Relaxed structures from a DFT study of the reaction Si-C + H2 → Si-H + H-C of one molecule with one Si-C bond in organosilicate glass (SiCOH) with CH2 as a quarter of its bridges (modelled as Si32C16O48H32)

They can include metastable forms, forms that only their symmetry keeps from distorting, and reference structures, such as a clean host or a free molecule. Many lattices were held, and may come from another functional. Learned potentials proposed many of the starting structures, and made any amorphous part.

A cell of the film with the gas or its products, at a minimum along the reaction's path (16 C, 34 H, 48 O and 32 Si atoms), relaxed in r2SCAN+rVV10:
130
Lattice="11.8382 0.1619 0.2626 0.1612 11.999 0.07 0.2624 0.0721 12.0268" pbc="T T T"
C 9.42 9.216 0.263
O 8.115 4.139 0.464
H 9.828 10.117 0.743
O 4.79 1.514 0.805
H 1.361 0.996 0.862
O 8.356 6.687 0.935
H 7.381 11.611 0.946
O 2.368 9.883 0.97
H 4.113 3.937 1.365
Si 5.897 9.766 1.534
Si 8.066 5.252 1.648
Si 8.531 8.188 1.567
H 7.286 2.553 1.713
C 6.694 11.418 1.778
O 7.039 8.697 1.971
Si 5.608 0.961 2.117
H 1.099 4.921 2.12
O 6.609 5.19 2.349
C 4.079 4.135 2.443
H 10.307 4.888 2.47
H 3.911 5.221 2.548
H 2.477 7.433 2.463
O 4.584 9.582 2.465
Si 2.966 9.737 2.464
C 6.689 2.355 2.611
H 7.342 11.248 2.653
H 0.25 3.52 2.793
O 2.338 1.769 2.875
H 10.56 8.372 2.922
C 1.03 4.263 2.996
C 9.34 5.036 2.973
H 1.094 8.357 3.033
Si 5.819 3.937 3.108
C 2.181 8.242 3.148
C 9.517 8.113 3.154
O 2.561 11.105 3.236
Si 2.629 3.349 3.261
O 4.607 0.601 3.372
H 7.389 2.058 3.398
H 9.16 4.127 3.563
Si 3.009 0.509 3.686
H 9.154 8.91 3.818
Si 9.634 6.504 4.1
Si 0.618 5.233 4.505
O 11.187 6.393 4.608
H 6.845 9.904 4.674
H 6.402 10.499 4.746
O 3.007 3.362 4.857
O 1.903 6.131 4.912
Si 2.456 7.648 4.852
C 6.022 4.183 4.958
H 6.991 4.707 5.029
H 6.91 0.854 5.083
H 5.27 4.913 5.297
O 4.031 7.613 5.254
O 8.676 6.478 5.435
C 2.636 0.658 5.47
H 1.554 0.502 5.579
H 8.248 1.88 5.613
O 0.316 4.196 5.725
C 7.285 1.45 5.926
O 1.678 8.601 5.902
H 9.025 10.805 5.85
Si 3.11 2.311 6.099
O 6.478 7.683 6.147
H 3.283 11.845 6.084
Si 6.122 2.859 6.27
Si 4.946 8.028 6.51
O 4.632 2.3 6.647
Si 7.881 7.099 6.704
O 4.743 9.597 6.839
C 9.148 11.083 6.908
H 10.027 11.75 6.93
O 2.099 2.889 7.238
Si 0.963 4.041 7.195
O 11.162 9.105 7.236
Si 7.584 0.231 7.292
Si 0.908 8.98 7.26
O 8.696 8.308 7.385
O 6.731 3.522 7.633
O 6.319 11.49 7.616
O 1.639 5.439 7.669
O 1.324 10.502 7.657
O 7.583 5.993 7.848
O 4.494 7.225 7.832
Si 9.687 9.531 7.766
Si 5.058 10.619 8.061
O 3.727 11.495 8.324
O 1.294 7.922 8.435
O 11.603 3.849 8.486
Si 6.869 4.761 8.632
O 8.008 0.954 8.698
Si 2.191 11.227 8.834
Si 1.565 6.405 8.974
O 1.445 0.698 9.161
O 5.384 5.168 9.164
Si 4.548 6.542 9.292
H 3.873 2.323 9.414
O 9.813 9.694 9.389
O 5.386 9.835 9.424
O 3.007 6.323 9.746
O 7.741 4.336 9.915
Si 11.629 4.149 10.09
H 11.15 6.517 10.168
H 2.771 9.252 10.177
Si 7.647 0.782 10.26
C 2.128 10.13 10.297
C 12.068 5.941 10.363
O 5.303 7.453 10.396
O 7.599 8.821 10.387
H 1.098 9.763 10.405
O 6.053 0.797 10.485
Si 1.779 1.647 10.481
C 3.556 2.214 10.46
O 0.868 2.995 10.503
Si 5.995 8.9 10.579
O 10.186 3.798 10.688
Si 8.861 9.803 10.707
H 3.606 3.216 10.906
O 8.386 11.359 10.867
Si 8.637 3.596 11.029
O 8.307 2.005 11.093
H 0.496 5.954 11.15
Si 4.69 1.061 11.331
O 4.126 11.622 11.596
Si 2.608 11.047 11.8
H 0.318 0.322 11.937
C 1.391 0.558 11.945
H 10.558 8.671 12.03
O 5.705 9.476 12.044

A cell of the film with the gas or its products, at a minimum along the reaction's path (16 C, 34 H, 48 O and 32 Si atoms), relaxed in r2SCAN+rVV10:
130
Lattice="11.8382 0.1619 0.2626 0.1612 11.999 0.07 0.2624 0.0721 12.0268" pbc="T T T"
O 8.003 3.895 0.527
O 5.334 1.395 0.84
O 8.54 6.421 0.849
H 9.764 9.939 0.753
H 1.284 0.945 0.966
O 2.265 9.855 1.072
H 7.499 10.992 1.104
Si 8.46 7.948 1.44
Si 5.753 9.391 1.422
H 3.916 4.647 1.495
H 8.233 1.537 1.565
Si 8.066 5.073 1.642
O 6.865 8.226 1.634
C 6.678 10.912 1.83
Si 6.045 0.656 2.126
H 0.813 4.617 2.123
O 6.607 5.246 2.325
O 4.482 9.173 2.407
C 7.731 1.353 2.521
Si 2.958 9.731 2.53
H 10.237 4.618 2.627
C 3.87 4.657 2.592
H 1.749 7.748 2.619
H 5.812 2.909 2.655
O 2.768 1.914 2.795
H 7.173 10.618 2.774
H 3.578 5.669 2.903
C 9.25 4.853 3.044
H 10.271 8.422 3.039
H 8.314 0.593 3.055
H 7.768 2.272 3.101
H 0.203 3.254 3.079
C 0.903 4.098 3.085
C 9.264 7.991 3.137
O 2.952 11.236 3.132
Si 5.587 4.257 3.163
Si 2.641 3.484 3.297
O 5.006 0.654 3.412
C 1.905 8.513 3.394
Si 3.387 0.631 3.626
H 0.92 8.969 3.561
H 8.98 4.011 3.694
H 8.693 8.691 3.763
Si 9.514 6.393 4.088
Si 0.505 5.2 4.514
O 11.087 6.358 4.538
O 3.011 3.48 4.894
O 1.776 6.143 4.859
Si 2.358 7.649 4.938
H 6.854 0.912 5.009
C 6.013 4.299 4.997
H 6.992 4.799 5.028
O 3.969 7.522 5.177
H 1.735 0.572 5.321
C 2.82 0.755 5.377
H 5.315 5.011 5.47
O 8.62 6.361 5.468
H 8.225 1.874 5.565
O 0.206 4.219 5.783
H 8.975 10.702 5.754
C 7.253 1.459 5.872
H 3.395 11.939 6.043
Si 3.139 2.404 6.112
O 6.43 7.609 6.12
O 1.755 8.485 6.179
Si 6.152 2.908 6.259
Si 4.882 7.923 6.445
O 4.645 2.447 6.705
Si 7.836 7.053 6.707
O 4.677 9.493 6.767
C 9.116 11.032 6.796
H 9.996 11.695 6.772
Si 7.543 0.173 7.185
O 2.059 2.914 7.224
Si 0.89 4.04 7.235
O 8.674 8.284 7.313
O 11.159 9.098 7.275
Si 0.879 8.953 7.436
O 6.289 11.392 7.431
O 6.868 3.518 7.598
O 1.505 5.472 7.698
O 4.405 7.081 7.738
Si 9.649 9.511 7.719
O 1.286 10.483 7.82
O 7.544 6.021 7.921
Si 5.047 10.536 7.951
O 3.746 11.442 8.251
O 7.943 0.797 8.641
O 11.578 3.79 8.562
Si 6.881 4.725 8.648
O 1.169 7.912 8.658
Si 2.264 11.221 8.906
O 5.34 5.035 9.09
Si 1.486 6.36 9.062
Si 4.493 6.409 9.202
O 1.599 0.714 9.258
O 9.712 9.679 9.344
O 5.413 9.757 9.307
O 2.974 6.215 9.731
H 3.965 2.642 9.858
O 7.725 4.317 9.959
Si 7.566 0.666 10.201
Si 11.599 4.069 10.172
H 11.108 6.437 10.312
O 5.291 7.336 10.251
H 2.966 9.291 10.275
O 5.959 0.688 10.387
O 7.542 8.724 10.401
C 2.293 10.147 10.385
C 12.029 5.855 10.47
Si 5.932 8.791 10.48
H 1.283 9.727 10.5
Si 1.836 1.634 10.617
O 0.882 2.951 10.569
Si 8.795 9.723 10.687
C 3.599 2.247 10.817
O 10.155 3.697 10.775
O 8.296 11.267 10.885
O 8.248 1.901 10.988
Si 8.585 3.484 11.047
H 0.48 5.842 11.256
Si 4.812 1.025 11.504
H 3.53 3.112 11.493
O 5.479 9.329 11.92
Si 2.648 11.048 11.934
H 0.312 0.254 11.953
C 1.374 0.521 12.03
H 10.513 8.546 11.955
O 4.165 11.665 11.95
C 9.63 9.139 12.242

A cell of the film after the reaction (16 C, 34 H, 48 O and 32 Si atoms), relaxed in r2SCAN+rVV10:
130
Lattice="11.8382 0.1619 0.2626 0.1612 11.999 0.07 0.2624 0.0721 12.0268" pbc="T T T"
O 8.014 3.891 0.53
O 5.34 1.393 0.844
H 9.758 9.941 0.757
O 8.541 6.419 0.851
H 1.263 0.949 0.958
O 2.248 9.865 1.078
H 7.505 10.983 1.129
Si 8.455 7.946 1.44
Si 5.75 9.392 1.415
H 3.92 4.634 1.487
H 8.242 1.518 1.571
Si 8.068 5.07 1.643
O 6.859 8.223 1.621
C 6.674 10.907 1.843
Si 6.048 0.654 2.132
H 0.82 4.619 2.115
O 6.606 5.245 2.321
O 4.473 9.165 2.39
C 7.736 1.347 2.527
Si 2.952 9.727 2.529
C 3.872 4.646 2.583
H 10.238 4.622 2.626
H 1.764 7.734 2.614
H 5.821 2.906 2.659
O 2.762 1.903 2.796
H 7.153 10.608 2.793
H 3.577 5.657 2.892
C 9.251 4.853 3.047
H 8.312 0.591 3.073
H 7.774 2.273 3.095
H 0.2 3.258 3.067
C 0.905 4.098 3.077
C 9.246 7.991 3.145
H 10.245 8.442 3.059
O 2.959 11.226 3.146
Si 5.588 4.254 3.161
Si 2.641 3.476 3.291
O 5.007 0.657 3.417
C 1.906 8.503 3.389
H 0.914 8.948 3.546
Si 3.388 0.625 3.631
H 8.988 4.008 3.695
H 8.655 8.677 3.768
Si 9.514 6.393 4.091
Si 0.507 5.199 4.507
O 11.092 6.362 4.528
O 3.012 3.476 4.887
O 1.779 6.137 4.859
Si 2.358 7.645 4.937
H 6.869 0.926 5.008
C 6.009 4.308 4.995
H 6.985 4.815 5.027
O 3.969 7.517 5.176
H 1.747 0.555 5.342
C 2.829 0.752 5.384
H 5.304 5.015 5.464
O 8.633 6.357 5.48
H 8.232 1.892 5.572
O 0.203 4.215 5.772
H 9.014 10.736 5.756
C 7.261 1.473 5.874
H 3.422 11.945 6.05
Si 3.143 2.406 6.11
O 6.431 7.59 6.118
O 1.755 8.484 6.177
Si 6.155 2.919 6.258
Si 4.885 7.92 6.442
O 4.648 2.455 6.704
Si 7.842 7.054 6.712
O 4.693 9.492 6.753
C 9.13 11.051 6.806
H 10.008 11.719 6.813
Si 7.547 0.184 7.185
O 2.061 2.92 7.218
Si 0.886 4.039 7.226
O 8.668 8.301 7.303
O 11.16 9.102 7.275
Si 0.88 8.952 7.435
O 6.292 11.4 7.416
O 6.871 3.532 7.595
O 1.494 5.474 7.69
O 4.401 7.092 7.741
Si 9.65 9.52 7.719
O 1.291 10.481 7.821
O 7.557 6.031 7.937
Si 5.059 10.534 7.939
O 3.754 11.431 8.247
O 11.572 3.783 8.548
O 7.933 0.802 8.646
Si 6.884 4.732 8.652
O 1.168 7.911 8.656
Si 2.273 11.217 8.904
O 5.341 5.044 9.088
Si 1.48 6.358 9.057
Si 4.488 6.413 9.203
O 1.614 0.714 9.252
O 9.71 9.679 9.345
O 5.435 9.752 9.291
O 2.968 6.209 9.725
H 3.97 2.662 9.88
O 7.718 4.312 9.966
Si 7.556 0.661 10.205
Si 11.593 4.064 10.158
H 11.099 6.433 10.302
O 5.278 7.342 10.258
H 2.974 9.292 10.284
O 5.948 0.684 10.391
O 7.546 8.708 10.403
C 2.299 10.148 10.387
C 12.019 5.85 10.46
Si 5.937 8.791 10.475
H 1.289 9.726 10.497
Si 1.837 1.636 10.611
O 0.883 2.953 10.553
Si 8.792 9.717 10.688
C 3.597 2.251 10.829
O 10.151 3.682 10.762
O 8.282 11.258 10.883
O 8.238 1.895 10.995
Si 8.583 3.476 11.048
H 0.469 5.834 11.247
Si 4.808 1.026 11.513
H 3.518 3.106 11.518
H 0.301 0.256 11.934
O 5.486 9.349 11.908
Si 2.64 11.054 11.937
C 1.362 0.524 12.02
H 10.514 8.549 11.961
O 4.156 11.672 11.967
C 9.628 9.139 12.246

A cell of the film after the gas was taken out (16 C, 32 H, 48 O and 32 Si atoms), relaxed in r2SCAN+rVV10:
128
Lattice="11.8382 0.1619 0.2626 0.1612 11.999 0.07 0.2624 0.0721 12.0268" pbc="T T T"
O 8.083 4.132 0.459
H 9.855 10.088 0.729
O 4.798 1.499 0.802
H 1.392 1.018 0.866
O 8.349 6.677 0.924
O 2.384 9.894 0.965
H 7.431 11.596 1.031
H 4.12 3.934 1.375
Si 5.898 9.762 1.536
Si 8.061 5.245 1.644
Si 8.531 8.178 1.553
H 7.287 2.549 1.722
C 6.694 11.407 1.821
O 7.038 8.687 1.954
Si 5.605 0.959 2.125
H 1.107 4.94 2.129
H 10.315 4.892 2.442
O 6.615 5.187 2.368
C 4.084 4.135 2.453
H 2.482 7.438 2.467
O 4.587 9.578 2.471
Si 2.969 9.743 2.464
C 6.689 2.351 2.618
H 3.919 5.222 2.554
H 7.287 11.225 2.733
H 0.251 3.539 2.792
O 2.329 1.779 2.878
H 10.55 8.388 2.925
C 1.033 4.277 3.001
C 9.351 5.031 2.952
H 1.097 8.359 3.037
Si 5.822 3.933 3.121
C 9.509 8.11 3.144
C 2.185 8.248 3.15
O 2.558 11.111 3.233
Si 2.627 3.356 3.267
O 4.596 0.612 3.376
H 7.386 2.049 3.406
H 9.181 4.12 3.542
Si 2.998 0.516 3.687
H 9.122 8.895 3.809
Si 9.634 6.498 4.083
Si 0.616 5.245 4.51
O 11.183 6.4 4.602
O 2.999 3.369 4.865
O 1.897 6.146 4.922
Si 2.462 7.659 4.857
C 6.026 4.17 4.973
H 7.001 4.681 5.044
H 6.884 0.829 5.092
H 5.282 4.908 5.313
O 4.038 7.609 5.26
O 8.667 6.465 5.411
C 2.614 0.663 5.47
H 1.531 0.513 5.572
H 8.231 1.855 5.605
O 0.309 4.213 5.734
H 8.885 10.698 5.837
C 7.27 1.427 5.929
O 1.692 8.623 5.903
Si 3.094 2.313 6.103
O 6.5 7.721 6.131
H 3.255 11.849 6.086
Si 6.111 2.838 6.279
Si 4.964 8.038 6.504
O 4.617 2.287 6.649
Si 7.883 7.084 6.686
O 4.747 9.607 6.825
H 9.982 11.675 6.786
C 9.095 11.025 6.868
O 2.086 2.897 7.243
Si 0.959 4.057 7.204
O 11.165 9.109 7.227
Si 7.576 0.21 7.293
Si 0.91 8.995 7.256
O 8.727 8.248 7.409
O 6.307 11.493 7.646
O 6.714 3.484 7.653
O 1.647 5.452 7.673
O 1.306 10.521 7.659
O 7.554 5.963 7.805
O 4.541 7.23 7.833
Si 9.682 9.507 7.758
Si 5.042 10.616 8.063
O 3.711 11.492 8.321
O 1.304 7.938 8.43
O 11.6 3.88 8.503
Si 6.864 4.744 8.626
O 8.039 0.921 8.692
Si 2.175 11.24 8.838
Si 1.577 6.424 8.973
O 1.443 0.716 9.166
O 5.388 5.159 9.172
Si 4.568 6.545 9.293
H 3.885 2.323 9.404
O 9.811 9.706 9.377
O 5.354 9.818 9.422
O 3.023 6.345 9.737
O 7.768 4.344 9.896
Si 11.642 4.176 10.108
H 11.169 6.543 10.185
H 2.737 9.26 10.178
Si 7.67 0.781 10.257
C 2.105 10.145 10.302
C 12.088 5.966 10.375
O 5.324 7.444 10.407
O 7.594 8.845 10.374
H 1.071 9.791 10.417
O 6.075 0.804 10.483
Si 1.791 1.664 10.483
C 3.573 2.221 10.453
O 0.886 3.017 10.507
Si 5.991 8.905 10.579
O 10.203 3.835 10.726
Si 8.866 9.808 10.701
H 3.633 3.225 10.892
O 8.405 11.365 10.888
Si 8.648 3.606 11.024
O 8.337 2.012 11.069
H 0.526 5.982 11.159
Si 4.705 1.062 11.321
O 4.132 11.624 11.566
Si 2.614 11.06 11.796
H 0.336 0.35 11.957
C 1.41 0.58 11.952
H 10.552 8.636 12.006
O 5.705 9.489 12.043
C 9.69 9.269 12.274

A cell of the film with the gas or its products, at a minimum along the reaction's path (16 C, 34 H, 48 O and 32 Si atoms), relaxed in r2SCAN+rVV10:
130
Lattice="12.08 0.0068 0.0927 0.0092 11.5785 -0.2185 0.0942 -0.2168 11.8765" pbc="T T T"
O 9.314 9.732 -0.105
O 11.409 1.37 0.091
O 8.825 7.148 0.07
O 8.533 0.627 0.219
O 2.37 2.039 0.427
H 10.314 3.966 0.379
H 1.3 9.552 0.433
C 6.666 5.423 0.498
Si 8.518 5.645 0.694
O 11.223 8.006 0.745
H 3.88 6.671 0.764
Si 1.511 3.285 1.02
Si 3.257 0.834 1.058
O 4.726 1.364 1.419
C 1.472 9.327 1.483
H 2.502 8.963 1.578
Si 11.404 1.466 1.713
Si 8.269 1.026 1.781
O 7.15 2.225 1.753
C 4.028 6.46 1.835
Si 0.278 7.968 1.84
O 0.31 2.719 1.943
O 2.428 4.221 1.925
O 1.097 6.543 1.861
H 6.857 10.671 1.934
Si 5.566 5.397 2.008
O 12.002 0.074 2.295
O 5.187 3.839 2.345
H 4.252 7.424 2.313
O 2.561 0.283 2.416
Si 5.658 2.293 2.404
Si 2.426 5.756 2.422
Si 1.287 10.881 2.436
C 9.793 1.775 2.51
H 9.618 2.858 2.532
C 9.129 5.797 2.465
H 9.694 6.737 2.462
C 7.604 11.184 2.56
H 9.863 5.018 2.713
H 8.4 10.45 2.751
O 6.384 6.015 3.294
H 10.696 8.909 3.5
H 9.889 1.461 3.559
C 11.588 8.274 3.605
Si 7.909 5.866 3.859
O 2.3 5.625 4.04
O 1.168 10.564 4.029
C 5.673 1.599 4.117
H 11.268 7.331 4.068
H 4.812 10.206 4.18
Si 6.752 0.08 4.384
H 4.648 1.38 4.446
O 8.058 4.423 4.644
O 2.113 8.185 4.608
Si 0.741 9.108 4.638
H 6.231 9.282 4.622
H 7.936 8.198 4.705
H 6.038 2.396 4.78
C 5.72 10.235 4.807
C 8.19 7.216 5.12
Si 2.221 6.682 5.236
H 9.277 7.25 5.309
O 7.966 0.38 5.483
O 0.89 6.469 6.147
Si 8.356 4.139 6.208
O 3.52 6.511 6.161
H 0.555 1.828 6.287
C 0.162 9.236 6.385
H 0.817 3.566 6.469
O 9.967 4.019 6.458
H 11.225 9.652 6.512
Si 5.085 10.237 6.535
O 7.678 2.73 6.638
Si 8.353 1.258 6.781
Si 7.483 6.914 6.824
O 4.067 8.994 6.808
H 0.822 9.932 6.923
O 4.265 0.048 7.017
O 9.96 1.464 6.959
C 0.431 2.672 6.977
O 5.888 7.137 6.975
O 7.714 5.318 7.087
Si 4.341 7.442 7.189
Si 0.262 7.569 7.189
Si 10.703 2.876 7.375
O 10.894 6.99 7.663
H 8.567 8.914 7.711
O 6.228 10.141 7.715
O 7.848 0.581 8.141
C 8.307 7.934 8.129
O 2.904 1.835 8.307
Si 3.865 0.559 8.516
Si 1.41 2.426 8.524
O 1.243 7.686 8.47
O 3.825 7.143 8.704
Si 9.769 7.11 8.829
Si 6.8 11.263 8.762
O 10.365 3.227 8.948
H 7.571 8.117 8.921
H 10.61 10.399 9.045
O 3.022 10.931 8.993
H 9.96 0.454 9.237
O 1.664 3.902 9.154
O 9.294 5.632 9.305
H 5.784 1.842 9.385
C 5.41 0.818 9.514
O 0.594 1.443 9.532
Si 2.442 7.432 9.513
C 10.387 11.265 9.682
Si 10.214 4.487 9.987
O 7.643 10.531 9.952
O 11.662 5.238 10.134
O 10.481 7.901 10.071
Si 1.112 4.835 10.343
O 2.646 8.757 10.426
Si 2.504 10.373 10.41
H 4.175 4.057 10.537
O 2.047 6.164 10.454
Si 11.928 0.388 10.602
H 5.185 0.697 10.58
O 0.947 10.779 10.624
Si 9.008 10.803 10.838
H 4.216 3.721 11.202
H 8.884 3.184 11.587
C 9.546 4.059 11.65
Si 10.056 8.028 11.634
O 3.413 11.008 11.605
O 1.064 3.968 11.689
H 6.442 6.025 11.713
H 6.571 4.281 11.816

A cell of the film with the gas or its products, at a minimum along the reaction's path (16 C, 34 H, 48 O and 32 Si atoms), relaxed in r2SCAN+rVV10:
130
Lattice="12.08 0.0068 0.0927 0.0092 11.5785 -0.2185 0.0942 -0.2168 11.8765" pbc="T T T"
H 7.109 3.7 0.043
O 8.662 7.01 0.05
O 11.59 1.322 0.087
O 8.607 0.642 0.185
H 10.839 4.209 0.256
C 7.017 4.755 0.317
H 0.786 9.838 0.409
O 2.651 2.215 0.56
Si 8.711 5.447 0.623
O 10.938 8.056 0.784
Si 3.308 0.812 1.048
Si 1.676 3.443 0.986
H 4.671 5.712 1.116
H 2.169 9.075 1.169
O 4.851 1.045 1.426
H 3.768 7.496 1.363
C 1.17 9.47 1.365
Si 11.516 1.603 1.688
Si 5.778 4.952 1.669
Si 8.409 0.992 1.768
O 7.207 2.09 1.798
O 2.45 4.596 1.79
O 0.455 2.845 1.872
O 0.759 6.654 1.853
Si 12.093 8.119 1.932
H 7.165 10.541 1.862
H 9.592 2.99 2.244
O 5.153 3.555 2.249
O 2.556 0.261 2.374
C 9.869 1.942 2.389
Si 5.707 2.044 2.402
C 9.22 5.687 2.418
H 9.684 6.68 2.415
C 3.474 7.282 2.393
O 11.999 0.27 2.47
Si 2.124 6.019 2.491
Si 1.24 10.942 2.457
C 7.839 11.096 2.533
H 10.013 4.997 2.734
H 8.669 10.415 2.762
H 4.366 6.976 2.947
H 3.118 8.203 2.854
O 6.434 5.756 2.959
H 9.968 1.799 3.475
C 11.406 8.459 3.638
H 10.559 9.159 3.574
Si 7.889 5.692 3.709
O 1.198 10.566 4.04
C 5.771 1.404 4.121
O 1.839 5.619 4.056
H 11.026 7.53 4.085
H 4.956 10.076 4.054
Si 6.912 11.499 4.111
H 4.773 1.157 4.505
O 8.022 4.264 4.528
H 7.857 8.023 4.606
H 6.325 9.117 4.56
H 6.15 2.226 4.742
O 1.904 8.16 4.719
Si 0.618 9.179 4.686
C 5.843 10.089 4.71
C 8.081 7.032 5.012
H 9.169 7.053 5.207
Si 1.982 6.638 5.285
O 8.103 0.196 5.444
O 3.376 6.404 6.049
Si 8.364 3.99 6.086
H 0.625 1.844 6.158
O 9.979 3.907 6.317
O 0.752 6.482 6.32
H 0.846 3.577 6.413
C 0.083 9.332 6.445
Si 5.142 10.123 6.412
O 7.727 2.567 6.521
O 4.133 8.867 6.609
H 11.162 9.778 6.627
Si 8.442 1.122 6.715
Si 7.387 6.715 6.726
O 5.779 6.845 6.84
O 4.282 -0.088 6.873
O 10.04 1.364 6.903
C 0.469 2.658 6.878
H 0.79 10.006 6.95
O 7.714 5.139 6.999
Si 4.271 7.316 7.037
Si 10.744 2.808 7.266
Si 0.156 7.668 7.278
O 6.237 10.069 7.641
O 10.752 7.143 7.667
H 8.319 8.759 7.694
O 7.912 0.475 8.076
O 2.874 1.668 8.124
C 8.104 7.758 8.085
Si 3.874 0.437 8.366
Si 1.444 2.358 8.416
O 3.74 7.157 8.56
O 1.134 7.788 8.567
Si 6.796 11.22 8.67
O 10.404 3.171 8.833
Si 9.62 7.066 8.815
H 7.319 7.883 8.841
O 3.086 10.805 8.898
H 10.6 10.405 9.019
H 5.762 1.818 9.128
O 1.844 3.801 9.053
H 9.921 0.443 9.263
C 5.406 0.8 9.34
O 9.335 5.534 9.261
O 0.59 1.426 9.451
Si 2.429 7.446 9.471
C 10.367 11.245 9.688
O 11.827 5.192 9.848
Si 10.372 4.443 9.86
O 7.587 10.547 9.921
O 10.268 7.871 10.08
Si 1.247 4.776 10.188
Si 2.51 10.332 10.328
H 5.186 0.754 10.413
O 2.138 6.119 10.358
O 2.699 8.722 10.441
O 0.938 10.709 10.436
Si 11.946 0.366 10.544
Si 8.953 10.784 10.808
H 6.715 5.068 11.316
O 1.174 3.927 11.546
O 3.326 11.075 11.517
C 9.973 4.054 11.608
Si 9.807 7.984 11.629
H 9.504 3.065 11.684
O 9.156 9.462 11.749

A cell of the film after the reaction (16 C, 34 H, 48 O and 32 Si atoms), relaxed in r2SCAN+rVV10:
130
Lattice="12.08 0.0068 0.0927 0.0092 11.5785 -0.2185 0.0942 -0.2168 11.8765" pbc="T T T"
H 7.106 3.701 0.039
O 8.662 7.01 0.047
O 11.588 1.323 0.084
O 8.606 0.64 0.187
H 10.834 4.2 0.256
C 7.014 4.755 0.315
H 0.8 9.83 0.401
O 2.657 2.216 0.555
Si 8.708 5.447 0.62
O 10.94 8.051 0.782
Si 3.305 0.81 1.049
Si 1.679 3.44 0.985
H 4.668 5.709 1.115
H 2.174 9.07 1.181
O 4.848 1.035 1.433
H 3.773 7.502 1.362
C 1.174 9.466 1.364
Si 11.514 1.602 1.686
Si 5.773 4.948 1.668
Si 8.41 0.994 1.77
O 7.205 2.089 1.797
O 2.452 4.593 1.79
O 0.461 2.837 1.871
O 0.762 6.65 1.851
Si 12.095 8.115 1.929
H 7.18 10.535 1.872
H 9.593 2.994 2.238
O 5.146 3.549 2.242
O 2.545 0.266 2.373
C 9.869 1.947 2.386
Si 5.705 2.041 2.402
C 9.216 5.688 2.415
H 9.679 6.682 2.412
C 3.478 7.285 2.392
O 11.989 0.263 2.463
Si 2.13 6.018 2.488
Si 1.232 10.94 2.454
C 7.847 11.1 2.542
H 10.01 4.999 2.731
H 8.683 10.427 2.777
H 4.37 6.982 2.946
H 3.117 8.204 2.854
O 6.429 5.745 2.961
H 9.968 1.807 3.473
C 11.407 8.451 3.635
H 10.556 9.146 3.574
Si 7.886 5.691 3.707
O 1.19 10.565 4.037
C 5.776 1.411 4.124
O 1.849 5.62 4.054
H 11.034 7.519 4.081
H 4.948 10.09 4.056
Si 6.913 11.503 4.116
H 4.78 1.169 4.516
O 8.029 4.266 4.528
H 7.842 8.023 4.595
H 6.313 9.122 4.556
H 6.162 2.236 4.736
O 1.905 8.162 4.719
Si 0.615 9.177 4.684
C 5.837 10.097 4.71
C 8.075 7.035 5.005
H 9.164 7.065 5.194
Si 1.985 6.64 5.284
O 8.099 0.196 5.455
Si 8.37 3.994 6.086
O 3.378 6.41 6.051
H 0.621 1.817 6.166
O 9.985 3.908 6.317
O 0.751 6.479 6.314
H 0.858 3.553 6.394
C 0.075 9.328 6.443
Si 5.142 10.128 6.415
O 7.73 2.573 6.523
O 4.135 8.872 6.614
H 11.151 9.767 6.621
Si 8.441 1.126 6.722
Si 7.389 6.72 6.722
O 5.781 6.848 6.843
O 4.283 -0.082 6.879
O 10.039 1.365 6.908
C 0.473 2.644 6.873
H 0.777 10.006 6.95
O 7.72 5.145 6.996
Si 4.273 7.32 7.039
Si 10.75 2.808 7.266
Si 0.156 7.663 7.275
O 6.243 10.074 7.639
O 10.755 7.133 7.668
H 8.336 8.762 7.683
O 7.911 0.484 8.086
O 2.881 1.678 8.136
C 8.11 7.765 8.078
Si 3.875 0.441 8.372
Si 1.444 2.358 8.416
O 3.744 7.157 8.563
O 1.138 7.784 8.561
Si 6.797 11.221 8.675
O 10.417 3.178 8.832
Si 9.62 7.065 8.814
H 7.325 7.9 8.831
O 3.08 10.808 8.899
O 1.828 3.808 9.047
H 10.596 10.409 9.016
H 5.761 1.814 9.155
H 9.917 0.446 9.266
O 9.33 5.535 9.262
C 5.406 0.794 9.353
O 0.592 1.423 9.45
Si 2.43 7.445 9.47
C 10.365 11.247 9.687
Si 10.37 4.447 9.863
O 11.821 5.205 9.863
O 7.589 10.543 9.923
O 10.268 7.873 10.077
Si 1.242 4.78 10.191
Si 2.507 10.331 10.328
H 5.181 0.733 10.424
O 2.137 6.12 10.359
O 2.696 8.723 10.439
O 0.935 10.707 10.437
Si 11.945 0.366 10.542
Si 8.954 10.783 10.809
H 6.71 5.069 11.315
O 1.175 3.925 11.546
O 3.322 11.072 11.519
C 9.968 4.049 11.607
Si 9.809 7.983 11.628
H 9.494 3.062 11.679
O 9.162 9.462 11.752
